Relaxed point defects in Mo5Si3 (I4/mcm)

Each is one defect in a periodic cell, named by the atoms that it adds and removes. Nearby atoms may have rearranged, and its site needn't be the most stable one. Unless it was free, the lattice is the bulk crystal's, which may come from another functional.

Cu in place of one Mo atom (CuMo29Si18), relaxed in r2SCAN:
48
Lattice="0 9.6403 0 -9.6403 0 0 4.8201 -4.8201 7.3428" pbc="T T T"
Mo -2.153 0.756 0.002
Si -6.425 1.605 0
Mo -4.064 2.667 0.002
Mo -5.576 6.973 0.002
Si -3.215 8.035 0
Mo -7.487 8.884 0.002
Si -1.569 3.251 0.069
Si -8.071 6.389 0.069
Mo -4.82 0 1.224
Si 0 0 1.224
Si -4.82 4.82 1.224
Cu 0 4.82 1.224
Si -6.425 -1.605 2.447
Mo -2.153 -0.756 2.446
Mo -7.487 0.756 2.446
Si -3.215 1.605 2.447
Mo -5.576 2.667 2.446
Si -8.071 3.251 2.378
Si -1.569 6.389 2.378
Mo -4.064 6.973 2.446
Mo -0.735 2.171 2.455
Mo -2.65 4.085 2.455
Mo -6.991 5.555 2.455
Mo 0.735 7.47 2.455
Mo -4.82 0 3.68
Si 0 0 3.676
Si -4.82 4.82 3.676
Mo 0 4.82 3.687
Si 1.606 -3.214 4.912
Mo -5.578 -2.658 4.886
Mo -0.758 -2.162 4.905
Si -3.214 -1.606 4.878
Mo 2.162 -0.758 4.886
Mo -2.162 0.758 4.886
Si -6.426 1.606 4.878
Mo 0.758 2.162 4.905
Mo -4.062 2.658 4.886
Si -1.606 3.214 4.912
Mo 2.658 4.062 4.905
Mo -2.658 5.578 4.905
Mo -4.82 0 6.103
Si 0 0 6.115
Si -4.82 4.82 6.115
Mo 0 4.82 6.11
Mo -4.085 -2.65 7.335
Mo -2.171 -0.735 7.335
Mo 2.171 0.735 7.335
Mo 4.085 2.65 7.335

Cu in place of one Si atom (CuMo30Si17), relaxed in r2SCAN:
48
Lattice="0 9.6403 0 -9.6403 0 0 4.8201 -4.8201 7.3428" pbc="T T T"
Si -6.439 1.614 0.006
Si -1.614 3.201 0.006
Si -8.026 6.439 0.006
Si -3.201 8.026 0.006
Mo -4.82 0 1.224
Cu 0 0 1.224
Si -4.82 4.82 1.224
Mo 0 4.82 1.224
Si -3.201 1.614 2.441
Mo -5.561 2.661 2.449
Si -8.026 3.201 2.441
Mo -2.661 4.079 2.449
Mo -6.979 5.561 2.449
Si -1.614 6.439 2.441
Mo -4.079 6.979 2.449
Si -6.439 8.026 2.441
Mo -2.2 -0.737 2.451
Mo -7.441 0.737 2.451
Mo -0.737 2.2 2.451
Mo 0.737 7.441 2.451
Si 0 0 3.6
Mo -4.82 0 3.672
Si -4.82 4.82 3.695
Mo 0 4.82 3.672
Si 1.611 -3.21 4.895
Mo -5.566 -2.659 4.899
Mo -0.746 -2.161 4.891
Si -3.21 -1.611 4.895
Mo 2.161 -0.746 4.891
Mo -2.161 0.746 4.891
Si 3.21 1.611 4.895
Mo 0.746 2.161 4.891
Mo -4.074 2.659 4.899
Si -1.611 3.21 4.895
Mo 2.659 4.074 4.899
Mo -2.659 5.566 4.899
Mo -4.82 0 6.118
Si 0 0 6.095
Mo 0 4.82 6.118
Si -4.82 4.82 6.19
Mo 2.62 -4.083 7.339
Mo -4.083 -2.62 7.339
Mo 0.741 -2.159 7.341
Mo -2.159 -0.741 7.341
Mo 2.159 0.741 7.341
Mo -0.741 2.159 7.341
Mo 4.083 2.62 7.339
Mo -2.62 4.083 7.339
